Relaxed structures from a DFT study of these cases:
- tetrakis(dimethylamido)hafnium adsorbed on a full inhibitor layer of acetylacetone (enol) (bound by Hacac → C5H7O2* + ½ H2; 2.7 per nm²) on bare Cu(111)
- the reaction [C5H7O2]* + Hf(NMe2)4 → NMe2* + [C5H7O2]Hf(NMe2)3* (Hf(NMe2)4 = tetrakis(dimethylamido)hafnium) at a full inhibitor layer of acetylacetone (enol) (bound by Hacac → C5H7O2* + ½ H2; 2.7 per nm²) on bare Cu(111)
- tetrakis(dimethylamido)hafnium adsorbed on a full inhibitor layer of acetylacetone (enol) (bound by Hacac → C5H7O2* + ½ H2; 2.7 per nm²), less one molecule per cell, on bare Cu(111)
- the reaction [C5H7O2]* + Hf(NMe2)4 → NMe2* + [C5H7O2]Hf(NMe2)3* (Hf(NMe2)4 = tetrakis(dimethylamido)hafnium) at a full inhibitor layer of acetylacetone (enol) (bound by Hacac → C5H7O2* + ½ H2; 2.7 per nm²), less one molecule per cell, on bare Cu(111)
- the reaction Hf(NMe2)4 → Hf(NMe2)3* + NMe2* (Hf(NMe2)4 = tetrakis(dimethylamido)hafnium) at a full inhibitor layer of acetylacetone (enol) (bound by Hacac → C5H7O2* + ½ H2; 2.7 per nm²), less one molecule per cell, on bare Cu(111)
- the reaction Hf(NMe2)4 → C8H23HfN4* + H* (by C-H scission; Hf(NMe2)4 = tetrakis(dimethylamido)hafnium) at a full inhibitor layer of acetylacetone (enol) (bound by Hacac → C5H7O2* + ½ H2; 2.7 per nm²), less one molecule per cell, on bare Cu(111)

They can include metastable forms and reference structures, such as a clean host or a free molecule. Learned potentials proposed many of the starting structures, and made any amorphous part.

A slab (C23Cu108H45HfN4O6), relaxed in r2SCAN+rVV10 with the first 54 atoms held:
187
Lattice="13.0813 0 0 -6.5407 11.3288 0 0 0 27.5" pbc="T T F"
Cu 2.907 0 6
Cu 7.267 0 6
Cu 11.628 0 6
Cu 0.727 1.259 6
Cu 5.087 1.259 6
Cu 9.448 1.259 6
Cu -1.454 2.518 6
Cu 2.907 2.518 6
Cu 7.267 2.518 6
Cu 0.727 3.776 6
Cu 5.087 3.776 6
Cu 9.448 3.776 6
Cu -1.454 5.035 6
Cu 2.907 5.035 6
Cu 7.267 5.035 6
Cu -3.634 6.294 6
Cu 0.727 6.294 6
Cu 5.087 6.294 6
Cu -1.454 7.553 6
Cu 2.907 7.553 6
Cu 7.267 7.553 6
Cu -3.634 8.811 6
Cu 0.727 8.811 6
Cu 5.087 8.811 6
Cu -5.814 10.07 6
Cu -1.453 10.07 6
Cu 2.907 10.07 6
Cu 1.454 0 8.055
Cu 5.814 0 8.055
Cu 10.174 0 8.055
Cu -0.727 1.259 8.055
Cu 3.634 1.259 8.055
Cu 7.994 1.259 8.055
Cu 1.454 2.518 8.055
Cu 5.814 2.518 8.055
Cu 10.174 2.518 8.055
Cu -0.727 3.776 8.055
Cu 3.634 3.776 8.055
Cu 7.994 3.776 8.055
Cu -2.907 5.035 8.055
Cu 1.454 5.035 8.055
Cu 5.814 5.035 8.055
Cu -0.727 6.294 8.055
Cu 3.634 6.294 8.055
Cu 7.994 6.294 8.055
Cu -2.907 7.553 8.055
Cu 1.454 7.553 8.055
Cu 5.814 7.553 8.055
Cu -5.087 8.811 8.055
Cu -0.727 8.811 8.055
Cu 3.634 8.811 8.055
Cu -2.907 10.07 8.055
Cu 1.454 10.07 8.055
Cu 5.814 10.07 8.055
Cu 2.17 8.81 10.044
Cu 2.168 1.252 10.141
Cu 6.548 1.264 10.098
Cu 10.91 1.258 10.092
Cu -0.007 2.504 10.097
Cu 4.328 2.503 10.099
Cu 8.711 2.518 10.099
Cu 2.178 3.745 10.104
Cu 6.544 3.765 10.099
Cu 10.9 3.751 10.121
Cu 0.01 5.049 10.119
Cu 4.358 5.045 10.105
Cu 8.712 5.031 10.128
Cu -2.214 6.278 10.103
Cu 2.153 6.286 10.093
Cu 6.502 6.271 10.138
Cu 0.013 7.524 10.112
Cu 4.372 7.516 10.09
Cu 8.721 7.527 10.134
Cu -2.194 8.806 10.095
Cu 6.545 8.817 10.109
Cu -4.378 10.05 10.126
Cu -0.02 10.063 10.091
Cu 4.349 10.053 10.065
Cu -6.526 11.306 10.137
Cu -2.194 11.313 10.082
Cu 2.176 11.32 10.069
Cu 2.89 7.587 12.029
Cu 2.9 0.023 12.104
Cu 9.446 1.207 12.088
Cu 5.11 1.259 12.078
Cu 9.497 3.742 12.132
Cu 0.731 3.799 12.079
Cu 5.058 3.754 12.065
Cu -1.438 5.031 12.09
Cu 2.882 5.03 12.072
Cu 7.196 5.069 12.13
Cu -1.426 7.519 12.061
Cu 7.216 7.53 12.094
Cu -3.662 8.734 12.131
Cu 0.743 8.827 12.096
Cu 5.05 8.792 12.081
Cu 2.879 10.046 12.098
Cu -1.387 10.062 12.126
Cu 0.743 11.321 12.122
Cu 5.043 11.279 12.072
Cu 0.719 1.207 12.15
Cu 7.248 2.467 12.17
Cu 11.6 2.493 12.187
Cu 2.898 2.519 12.258
Cu 9.45 6.257 12.258
Cu 7.244 10.026 12.281
Cu 0.788 6.324 12.38
Cu 4.982 6.298 12.396
O -2.88 10.059 13.595
O 7.999 3.806 13.678
O -0.15 2.115 13.791
O 2.717 2.127 14.308
O 9.406 6.349 14.301
O 7.386 9.786 14.373
H 3.899 10.871 14.355
H 5.366 4.122 14.499
H -0.509 4.802 14.512
N 4.732 6.155 14.467
N 0.872 6.4 14.51
H 3.633 4.347 14.644
H -1.123 7.122 14.613
H 0.124 8.364 14.582
H 4.984 9.505 14.586
H 1.181 4.32 14.694
H 6.077 7.764 14.744
H 5.283 0.421 14.827
Hf 2.87 7.202 14.808
H 8.209 1.518 14.908
C 8.207 3.631 14.947
C 4.597 4.777 14.939
H 6.81 6.172 14.865
H -0.649 10.123 14.903
C -2.763 10.285 14.87
C 0.451 5.083 14.974
C -0.114 7.374 14.976
C 4.138 10.03 15.035
H 10.819 1.526 15.125
C -0.191 2.02 15.073
C 5.91 6.748 15.105
N 2.994 9.18 15.231
H 1.471 10.633 15.171
H 6.662 2.224 15.31
C -1.426 10.775 15.302
C 9.351 5.829 15.441
C 2.29 1.99 15.482
C 7.738 2.32 15.488
C -5.151 9.835 15.502
H 11.183 3.172 15.587
C 11.529 2.137 15.687
C 8.818 4.555 15.774
C -3.785 10.106 15.773
C 0.933 1.896 15.88
C 1.937 9.928 15.876
H 4.693 4.73 16.033
H 4.471 10.468 15.989
H 0.313 5.063 16.064
H -0.147 7.416 16.078
H 4.316 1.968 16.197
H 5.794 6.758 16.201
H -2.97 7.646 16.29
H 1.164 9.272 16.275
H -1.327 10.868 16.383
H 7.953 2.191 16.548
H 6.212 9.024 16.532
C 3.308 2.001 16.604
C -3.167 6.622 16.598
H 11.514 1.862 16.742
H 2.282 4.784 16.71
C 7.066 9.664 16.732
H 2.335 10.516 16.717
H 8.893 4.276 16.819
N 2.898 6.798 16.845
H -3.525 10.226 16.817
H 0.755 1.821 16.946
H -2.233 6.162 16.937
H 6.686 10.649 17.022
H 3.201 2.914 17.193
H 3.154 1.162 17.282
H 9.226 6.614 17.447
C 2.554 5.531 17.454
H 3.668 8.654 17.476
H 7.638 9.265 17.57
C 3.364 7.693 17.888
H 3.395 5.125 18.039
H 1.705 5.63 18.151
H 4.225 7.264 18.425
H 2.582 7.872 18.644

A slab (C15Cu108H21O6), relaxed in r2SCAN+rVV10 with the first 54 atoms held:
150
Lattice="13.0813 0 0 -6.5407 11.3288 0 0 0 25" pbc="T T F"
Cu 2.907 0 6
Cu 7.267 0 6
Cu 11.628 0 6
Cu 0.727 1.259 6
Cu 5.087 1.259 6
Cu 9.448 1.259 6
Cu -1.454 2.518 6
Cu 2.907 2.518 6
Cu 7.267 2.518 6
Cu 0.727 3.776 6
Cu 5.087 3.776 6
Cu 9.448 3.776 6
Cu -1.454 5.035 6
Cu 2.907 5.035 6
Cu 7.267 5.035 6
Cu -3.634 6.294 6
Cu 0.727 6.294 6
Cu 5.087 6.294 6
Cu -1.454 7.553 6
Cu 2.907 7.553 6
Cu 7.267 7.553 6
Cu -3.634 8.811 6
Cu 0.727 8.811 6
Cu 5.087 8.811 6
Cu -5.814 10.07 6
Cu -1.453 10.07 6
Cu 2.907 10.07 6
Cu 1.454 0 8.056
Cu 5.814 0 8.056
Cu 10.174 0 8.056
Cu -0.727 1.259 8.056
Cu 3.634 1.259 8.056
Cu 7.994 1.259 8.056
Cu 1.454 2.518 8.056
Cu 5.814 2.518 8.056
Cu 10.174 2.518 8.056
Cu -0.727 3.776 8.056
Cu 3.634 3.776 8.056
Cu 7.994 3.776 8.056
Cu -2.907 5.035 8.056
Cu 1.454 5.035 8.056
Cu 5.814 5.035 8.056
Cu -0.727 6.294 8.056
Cu 3.634 6.294 8.056
Cu 7.994 6.294 8.056
Cu -2.907 7.553 8.056
Cu 1.454 7.553 8.056
Cu 5.814 7.553 8.056
Cu -5.087 8.811 8.056
Cu -0.727 8.811 8.056
Cu 3.634 8.811 8.056
Cu -2.907 10.07 8.056
Cu 1.454 10.07 8.056
Cu 5.814 10.07 8.056
Cu 2.176 1.251 10.135
Cu 6.55 1.255 10.099
Cu 10.907 1.256 10.095
Cu 0 2.509 10.097
Cu 4.336 2.502 10.105
Cu 8.712 2.51 10.101
Cu 2.177 3.754 10.126
Cu 6.543 3.761 10.101
Cu 10.894 3.757 10.116
Cu 0.004 5.02 10.086
Cu 4.348 5.027 10.081
Cu 8.712 5.025 10.129
Cu -2.212 6.284 10.103
Cu 2.176 6.288 10.089
Cu 6.53 6.27 10.098
Cu -0.005 7.542 10.078
Cu 4.348 7.54 10.083
Cu 8.718 7.529 10.139
Cu -2.195 8.807 10.108
Cu 2.171 8.798 10.089
Cu 6.536 8.816 10.108
Cu -4.379 10.057 10.113
Cu -0.023 10.054 10.111
Cu 4.348 10.052 10.083
Cu -2.192 11.306 10.098
Cu 2.173 11.31 10.076
Cu 6.541 11.318 10.118
Cu 2.905 0.024 12.112
Cu 0.711 1.213 12.121
Cu 9.442 1.197 12.102
Cu 5.116 1.253 12.085
Cu 9.503 3.741 12.134
Cu 0.737 3.83 12.136
Cu 5.052 3.787 12.094
Cu -1.441 5.043 12.086
Cu 2.903 5.06 12.132
Cu 7.194 5.071 12.143
Cu 0.731 6.3 12.131
Cu 5.044 6.292 12.135
Cu -1.416 7.527 12.092
Cu 2.889 7.544 12.14
Cu 7.208 7.533 12.114
Cu -3.666 8.748 12.13
Cu 0.737 8.787 12.138
Cu 5.036 8.779 12.124
Cu 2.885 10.036 12.137
Cu 0.741 11.297 12.132
Cu 5.023 11.278 12.099
Cu 2.917 2.54 12.225
Cu 7.238 2.455 12.155
Cu 11.59 2.478 12.158
Cu 9.441 6.27 12.236
Cu -1.392 10.048 12.178
Cu 7.223 10.018 12.189
O 7.999 3.759 13.62
O -2.933 10.086 13.636
O 0.012 2.485 13.655
O -5.721 10.583 14.089
O 2.827 2.049 14.164
O 9.482 6.19 14.236
C 0.019 2.782 14.918
C 7.923 3.704 14.918
H -1.615 4.12 14.901
C -2.913 10.072 14.934
H 6.209 2.462 14.973
H 7.727 1.607 15.144
H -1.14 8.927 15.142
H -0.894 10.657 15.196
C 2.457 2.352 15.329
H 11.027 2.465 15.261
C -5.365 10.464 15.289
C 9.236 5.794 15.4
C 7.194 2.515 15.45
C -1.297 3.231 15.46
C -1.564 9.857 15.535
C 1.145 2.712 15.72
C -4.037 10.239 15.727
C 8.484 4.644 15.761
H 12.539 0.099 16.096
H 4.178 1.488 16.242
H 4.147 3.25 16.246
H 5.984 9.676 16.218
C 6.621 10.56 16.316
C 3.532 2.355 16.386
H -2.176 6.668 16.383
H -3.633 7.648 16.417
H 7.084 2.532 16.534
H -1.267 3.459 16.524
C -3.26 6.625 16.513
H -1.583 9.826 16.623
H 1.006 2.966 16.763
H 8.357 4.468 16.821
H -3.879 10.202 16.798
H -6.085 10.62 17.337
H 3.132 2.36 17.398
H -3.492 6.241 17.505

A slab (C23Cu108H45HfN4O6), relaxed in r2SCAN+rVV10 with the first 54 atoms held:
187
Lattice="13.0813 0 0 -6.5407 11.3288 0 0 0 27.5" pbc="T T F"
Cu 2.907 0 6
Cu 7.267 0 6
Cu 11.628 0 6
Cu 0.727 1.259 6
Cu 5.087 1.259 6
Cu 9.448 1.259 6
Cu -1.454 2.518 6
Cu 2.907 2.518 6
Cu 7.267 2.518 6
Cu 0.727 3.776 6
Cu 5.087 3.776 6
Cu 9.448 3.776 6
Cu -1.454 5.035 6
Cu 2.907 5.035 6
Cu 7.267 5.035 6
Cu -3.634 6.294 6
Cu 0.727 6.294 6
Cu 5.087 6.294 6
Cu -1.454 7.553 6
Cu 2.907 7.553 6
Cu 7.267 7.553 6
Cu -3.634 8.811 6
Cu 0.727 8.811 6
Cu 5.087 8.811 6
Cu -5.814 10.07 6
Cu -1.453 10.07 6
Cu 2.907 10.07 6
Cu 1.454 0 8.055
Cu 5.814 0 8.055
Cu 10.174 0 8.055
Cu -0.727 1.259 8.055
Cu 3.634 1.259 8.055
Cu 7.994 1.259 8.055
Cu 1.454 2.518 8.055
Cu 5.814 2.518 8.055
Cu 10.174 2.518 8.055
Cu -0.727 3.776 8.055
Cu 3.634 3.776 8.055
Cu 7.994 3.776 8.055
Cu -2.907 5.035 8.055
Cu 1.454 5.035 8.055
Cu 5.814 5.035 8.055
Cu -0.727 6.294 8.055
Cu 3.634 6.294 8.055
Cu 7.994 6.294 8.055
Cu -2.907 7.553 8.055
Cu 1.454 7.553 8.055
Cu 5.814 7.553 8.055
Cu -5.087 8.811 8.055
Cu -0.727 8.811 8.055
Cu 3.634 8.811 8.055
Cu -2.907 10.07 8.055
Cu 1.454 10.07 8.055
Cu 5.814 10.07 8.055
Cu 8.721 0.003 10.109
Cu 2.175 1.254 10.063
Cu 6.54 1.255 10.107
Cu 10.886 1.259 10.139
Cu -0.02 2.511 10.101
Cu 4.354 2.501 10.073
Cu 8.712 2.495 10.135
Cu 10.893 3.748 10.115
Cu 2.18 3.777 10.113
Cu 6.539 3.765 10.099
Cu 0.015 5.028 10.1
Cu 4.35 5.023 10.074
Cu 8.711 5.022 10.107
Cu -2.202 6.281 10.078
Cu 2.161 6.28 10.113
Cu 0.014 7.522 10.095
Cu 4.346 7.54 10.072
Cu -2.198 8.805 10.131
Cu 2.177 8.783 10.093
Cu 6.535 8.783 10.097
Cu -4.363 10.037 10.102
Cu -0.027 10.049 10.108
Cu 4.349 10.059 10.075
Cu -2.181 11.305 10.096
Cu 6.527 11.321 10.063
Cu 6.527 6.292 10.153
Cu 8.717 7.54 10.167
Cu -1.422 5.017 12.046
Cu 2.88 0.032 12.073
Cu 0.741 1.217 12.073
Cu 5.059 1.248 12.118
Cu 2.903 2.498 12.127
Cu 0.762 3.743 12.132
Cu 5.041 3.74 12.092
Cu 9.496 3.745 12.114
Cu 7.198 5.06 12.131
Cu -1.415 7.527 12.053
Cu 0.741 8.796 12.11
Cu 5.055 8.808 12.101
Cu 2.898 10.018 12.1
Cu 7.235 10.089 12.075
Cu 0.712 11.295 12.119
Cu 5.101 11.269 12.096
Cu 9.449 1.176 12.226
Cu 7.202 2.442 12.163
Cu -1.431 2.484 12.205
Cu 2.9 5.006 12.18
Cu -3.615 6.259 12.155
Cu 5.039 6.28 12.168
Cu 2.897 7.539 12.167
Cu 7.195 7.547 12.219
Cu -3.639 8.813 12.216
Cu -1.436 10.079 12.212
Cu 0.709 6.264 12.324
H 3.581 6.288 13.093
O 8 3.727 13.592
O 8.153 8.249 13.927
O -2.494 9.549 13.944
O -0.726 2.86 14.066
O -3.165 5.793 14.054
O 9.825 1.494 14.166
H 0.783 8.766 14.2
H -0.79 6.019 14.385
C 0.307 6.003 14.371
H 0.676 4.985 14.533
H 3.058 10.164 14.716
H 4.469 0.747 14.788
H 1.618 1.623 14.776
H 4.796 4.923 14.778
C 7.949 3.728 14.89
C -5.179 8.979 14.945
H 5.787 9.091 14.879
C -2.997 10.184 14.937
C 10.442 0.764 15.004
C -0.456 2.002 14.973
H 7.44 1.701 15.122
H 6.063 2.789 15.098
H -0.68 8.326 15.096
C 0.415 8.275 15.142
C 9.527 5.639 15.245
N 0.905 6.933 15.226
C 11.755 1.006 15.44
H 4.383 6.511 15.407
C 0.939 2.057 15.524
C 7.082 2.67 15.482
C -4.272 9.921 15.456
C 3.169 10.89 15.535
C -2.153 11.269 15.531
C 6.567 8.787 15.591
H 1.249 3.094 15.66
C 8.617 4.649 15.681
C 4.591 5.476 15.709
H -1.138 10.899 15.696
H 6.42 7.722 15.786
H 2.158 11.174 15.838
H 3.825 2.89 15.955
H -3.154 7.597 15.952
H 0.784 8.885 15.971
H 12.147 0.343 16.201
H 5.517 5.474 16.307
H -1.877 6.442 16.293
C -2.962 6.569 16.267
H -4.585 10.492 16.32
N 3.479 4.912 16.447
H 3.683 10.404 16.364
H 3.975 0.343 16.455
H 1.051 1.508 16.459
H -0.675 4.412 16.517
H 6.456 9.354 16.514
H 7.072 2.69 16.571
H 8.448 4.579 16.748
C 3.732 3.544 16.835
Hf 1.941 6.161 16.862
H -3.362 6.412 17.268
H 4.67 3.458 17.405
H 2.918 3.165 17.455
C -0.515 4.34 17.595
H -0.41 3.273 17.843
H 4.76 7.312 17.925
N 0.65 5.095 18.011
N 2.696 7.658 18.001
H -1.427 4.699 18.093
H 4.313 9.012 18.157
H 0.695 8.223 18.349
H 1.84 9.573 18.328
C 4.043 7.975 18.412
C 1.713 8.522 18.628
C 0.844 5.015 19.447
H 4.168 7.87 19.501
H 1.774 8.478 19.726
H 1.001 3.976 19.772
H 1.716 5.598 19.755
H -0.03 5.399 19.995

A slab (C23Cu108H45HfN4O6), relaxed in r2SCAN+rVV10 with the first 54 atoms held:
187
Lattice="13.0813 0 0 -6.5407 11.3288 0 0 0 27.5" pbc="T T F"
Cu 2.907 0 6
Cu 7.267 0 6
Cu 11.628 0 6
Cu 0.727 1.259 6
Cu 5.087 1.259 6
Cu 9.448 1.259 6
Cu -1.454 2.518 6
Cu 2.907 2.518 6
Cu 7.267 2.518 6
Cu 0.727 3.776 6
Cu 5.087 3.776 6
Cu 9.448 3.776 6
Cu -1.454 5.035 6
Cu 2.907 5.035 6
Cu 7.267 5.035 6
Cu -3.634 6.294 6
Cu 0.727 6.294 6
Cu 5.087 6.294 6
Cu -1.454 7.553 6
Cu 2.907 7.553 6
Cu 7.267 7.553 6
Cu -3.634 8.811 6
Cu 0.727 8.811 6
Cu 5.087 8.811 6
Cu -5.814 10.07 6
Cu -1.453 10.07 6
Cu 2.907 10.07 6
Cu 1.454 0 8.055
Cu 5.814 0 8.055
Cu 10.174 0 8.055
Cu -0.727 1.259 8.055
Cu 3.634 1.259 8.055
Cu 7.994 1.259 8.055
Cu 1.454 2.518 8.055
Cu 5.814 2.518 8.055
Cu 10.174 2.518 8.055
Cu -0.727 3.776 8.055
Cu 3.634 3.776 8.055
Cu 7.994 3.776 8.055
Cu -2.907 5.035 8.055
Cu 1.454 5.035 8.055
Cu 5.814 5.035 8.055
Cu -0.727 6.294 8.055
Cu 3.634 6.294 8.055
Cu 7.994 6.294 8.055
Cu -2.907 7.553 8.055
Cu 1.454 7.553 8.055
Cu 5.814 7.553 8.055
Cu -5.087 8.811 8.055
Cu -0.727 8.811 8.055
Cu 3.634 8.811 8.055
Cu -2.907 10.07 8.055
Cu 1.454 10.07 8.055
Cu 5.814 10.07 8.055
Cu 8.723 0.005 10.107
Cu 2.179 1.253 10.063
Cu 6.541 1.26 10.108
Cu 10.889 1.263 10.127
Cu -0.017 2.517 10.113
Cu 4.356 2.505 10.073
Cu 8.713 2.5 10.131
Cu 2.159 3.761 10.109
Cu 6.539 3.768 10.1
Cu 10.893 3.752 10.111
Cu 0.023 5.027 10.115
Cu 4.349 5.037 10.092
Cu 8.712 5.027 10.105
Cu -2.196 6.283 10.078
Cu 2.171 6.292 10.135
Cu 6.537 6.298 10.144
Cu 0.014 7.522 10.092
Cu 4.344 7.538 10.056
Cu -2.195 8.806 10.133
Cu 2.176 8.791 10.088
Cu 6.525 8.782 10.107
Cu -4.358 10.038 10.099
Cu -0.024 10.049 10.109
Cu 4.35 10.044 10.082
Cu -2.177 11.306 10.095
Cu 6.529 11.322 10.056
Cu 8.718 7.543 10.168
Cu -1.419 5.024 12.043
Cu 2.886 0.026 12.071
Cu 0.744 1.201 12.064
Cu 5.065 1.257 12.115
Cu 2.912 2.491 12.123
Cu 5.035 3.762 12.101
Cu 9.498 3.76 12.103
Cu 2.89 4.991 12.132
Cu 7.199 5.065 12.129
Cu -1.404 7.525 12.053
Cu 0.746 8.797 12.109
Cu 2.887 10.042 12.1
Cu 7.235 10.082 12.068
Cu 0.713 11.302 12.12
Cu 5.102 11.258 12.073
Cu 9.439 1.181 12.215
Cu 7.204 2.451 12.163
Cu 11.634 2.467 12.191
Cu 0.76 3.731 12.196
Cu -3.609 6.263 12.155
Cu 5.04 6.281 12.163
Cu 2.907 7.534 12.175
Cu 7.227 7.549 12.22
Cu -3.625 8.818 12.217
Cu 5.046 8.791 12.154
Cu -1.431 10.083 12.212
Cu 0.745 6.276 12.337
H 4.355 7.563 13.121
O 8.02 3.739 13.589
O -0.448 2.96 13.949
O 8.161 8.276 13.935
O -2.466 9.552 13.955
O 10.1 1.674 14.074
O -3.141 5.816 14.058
H 0.872 8.835 14.198
H -0.72 6.124 14.393
C 0.378 6.095 14.396
H 0.732 5.076 14.571
H 4.557 4.87 14.671
H 3.291 10.375 14.748
H 4.507 0.761 14.776
H 1.855 1.704 14.762
H 5.811 9.266 14.845
C -0.202 2.163 14.925
C 7.971 3.743 14.887
C -5.17 9.028 14.937
C -2.97 10.202 14.937
C 10.671 0.982 14.977
H 7.411 1.72 15.083
H 6.069 2.843 15.124
H -0.591 8.439 15.116
C 9.553 5.651 15.248
H 4.214 6.502 15.226
C 0.503 8.371 15.152
N 0.972 7.023 15.26
C 11.971 1.234 15.447
C -4.251 9.959 15.449
C 1.189 2.209 15.477
C 7.095 2.691 15.478
H 1.54 3.242 15.548
C 3.368 11.14 15.534
C -2.122 11.289 15.524
C 4.473 5.495 15.577
C 6.558 8.891 15.558
C 8.643 4.657 15.68
H 6.338 7.832 15.715
H -1.109 10.916 15.696
H 8.888 0.111 15.779
H 5.473 5.545 16.039
H -3.151 7.605 15.977
H 0.889 8.992 15.966
H 3.894 2.943 16.191
H 12.33 0.611 16.256
H -1.848 6.468 16.282
C -2.936 6.577 16.276
H -4.567 10.548 16.3
H 4.005 0.371 16.445
H 1.276 1.719 16.446
H 3.847 10.699 16.408
N 3.478 4.988 16.501
H 6.466 9.438 16.495
H 7.112 2.683 16.567
H -0.512 4.431 16.564
H 8.476 4.582 16.747
Hf 1.963 6.26 16.927
C 3.819 3.68 17.005
H -3.32 6.398 17.28
H 4.791 3.694 17.52
H 3.061 3.333 17.71
C -0.419 4.4 17.653
H -0.27 3.35 17.942
H 4.809 7.359 17.917
N 2.759 7.762 18.026
H -1.384 4.72 18.074
N 0.669 5.24 18.116
H 4.411 9.078 18.086
H 1.958 9.713 18.275
C 4.122 8.062 18.394
H 0.779 8.395 18.379
C 1.81 8.68 18.625
H 4.272 8 19.482
C 0.747 5.251 19.563
H 1.888 8.687 19.723
H 1.564 5.891 19.903
H 0.921 4.242 19.964
H -0.186 5.622 20.015

A slab (C15Cu108H21O6), relaxed in r2SCAN+rVV10 with the first 54 atoms held:
150
Lattice="13.0813 0 0 -6.5407 11.3288 0 0 0 25" pbc="T T F"
Cu 2.907 0 6
Cu 7.267 0 6
Cu 11.628 0 6
Cu 0.727 1.259 6
Cu 5.087 1.259 6
Cu 9.448 1.259 6
Cu -1.454 2.518 6
Cu 2.907 2.518 6
Cu 7.267 2.518 6
Cu 0.727 3.776 6
Cu 5.087 3.776 6
Cu 9.448 3.776 6
Cu -1.454 5.035 6
Cu 2.907 5.035 6
Cu 7.267 5.035 6
Cu -3.634 6.294 6
Cu 0.727 6.294 6
Cu 5.087 6.294 6
Cu -1.454 7.553 6
Cu 2.907 7.553 6
Cu 7.267 7.553 6
Cu -3.634 8.811 6
Cu 0.727 8.811 6
Cu 5.087 8.811 6
Cu -5.814 10.07 6
Cu -1.453 10.07 6
Cu 2.907 10.07 6
Cu 1.454 0 8.056
Cu 5.814 0 8.056
Cu 10.174 0 8.056
Cu -0.727 1.259 8.056
Cu 3.634 1.259 8.056
Cu 7.994 1.259 8.056
Cu 1.454 2.518 8.056
Cu 5.814 2.518 8.056
Cu 10.174 2.518 8.056
Cu -0.727 3.776 8.056
Cu 3.634 3.776 8.056
Cu 7.994 3.776 8.056
Cu -2.907 5.035 8.056
Cu 1.454 5.035 8.056
Cu 5.814 5.035 8.056
Cu -0.727 6.294 8.056
Cu 3.634 6.294 8.056
Cu 7.994 6.294 8.056
Cu -2.907 7.553 8.056
Cu 1.454 7.553 8.056
Cu 5.814 7.553 8.056
Cu -5.087 8.811 8.056
Cu -0.727 8.811 8.056
Cu 3.634 8.811 8.056
Cu -2.907 10.07 8.056
Cu 1.454 10.07 8.056
Cu 5.814 10.07 8.056
Cu 6.54 1.249 10.109
Cu 2.178 1.255 10.068
Cu 10.891 1.263 10.128
Cu -0.018 2.515 10.126
Cu 4.353 2.5 10.078
Cu 8.713 2.5 10.141
Cu 2.156 3.763 10.121
Cu 6.534 3.754 10.099
Cu 10.895 3.761 10.138
Cu -0.004 5.011 10.125
Cu 4.356 5.02 10.08
Cu 8.704 5.014 10.092
Cu -2.188 6.279 10.076
Cu 2.189 6.278 10.085
Cu 6.543 6.292 10.129
Cu 0.009 7.537 10.072
Cu 4.349 7.539 10.087
Cu 8.71 7.551 10.136
Cu -2.203 8.806 10.126
Cu 2.173 8.795 10.082
Cu 6.531 8.787 10.103
Cu -4.365 10.044 10.104
Cu -0.028 10.045 10.118
Cu 4.345 10.053 10.075
Cu -2.18 11.298 10.103
Cu 2.182 11.325 10.113
Cu 6.528 11.321 10.062
Cu 2.88 0.016 12.087
Cu 0.746 1.196 12.078
Cu 5.05 1.239 12.121
Cu 2.905 2.488 12.127
Cu 9.435 3.734 12.116
Cu 5.019 3.756 12.107
Cu 2.907 5.025 12.142
Cu 7.188 5.049 12.119
Cu -1.382 5.083 12.135
Cu 0.772 6.299 12.122
Cu 5.042 6.274 12.134
Cu 9.439 6.302 12.073
Cu -1.386 7.541 12.058
Cu 2.908 7.529 12.142
Cu 0.755 8.785 12.13
Cu 5.053 8.782 12.125
Cu 2.902 10.01 12.125
Cu 7.236 10.072 12.088
Cu 5.099 11.244 12.081
Cu 0.714 11.279 12.135
Cu 9.419 1.157 12.203
Cu 7.178 2.423 12.174
Cu 11.645 2.451 12.188
Cu 0.777 3.765 12.227
Cu 7.204 7.543 12.225
Cu -3.639 8.81 12.201
Cu -1.429 10.075 12.23
O -2.882 5.057 13.618
O 7.857 3.695 13.658
O 10.32 1.855 13.913
O -0.342 3.186 13.896
O -2.422 9.378 13.927
O 8.298 7.955 13.953
H 4.473 0.547 14.856
H 1.962 2.194 14.903
C 7.952 3.805 14.937
C 10.041 5.137 14.895
H 5.952 8.976 14.871
H 3.369 10.71 14.871
C 10.787 1.302 14.969
C -0.12 2.517 14.966
C 8.036 8.669 14.983
C -2.904 9.938 14.974
H -1.014 5.54 15.349
H -2.051 6.956 15.279
H 6.887 2.05 15.441
H 5.915 3.504 15.436
C 12.029 1.633 15.527
C -4.143 9.595 15.529
C 9.957 0.217 15.582
C 1.237 2.671 15.577
H 1.508 3.729 15.62
C 8.965 4.538 15.557
C -2.002 5.917 15.624
H 6.403 7.466 15.643
C 6.668 8.523 15.572
C -2.088 11.043 15.573
H 8.93 0.567 15.712
C 6.894 3.106 15.725
H -1.054 10.71 15.691
H 12.322 1.113 16.429
H -4.46 10.136 16.41
H 4.056 0.066 16.524
H 6.571 9.009 16.542
H 3.816 11.191 16.53
H 1.312 2.217 16.563
H 8.939 4.616 16.635
H -2.132 5.886 16.704
H 7.032 3.204 16.8
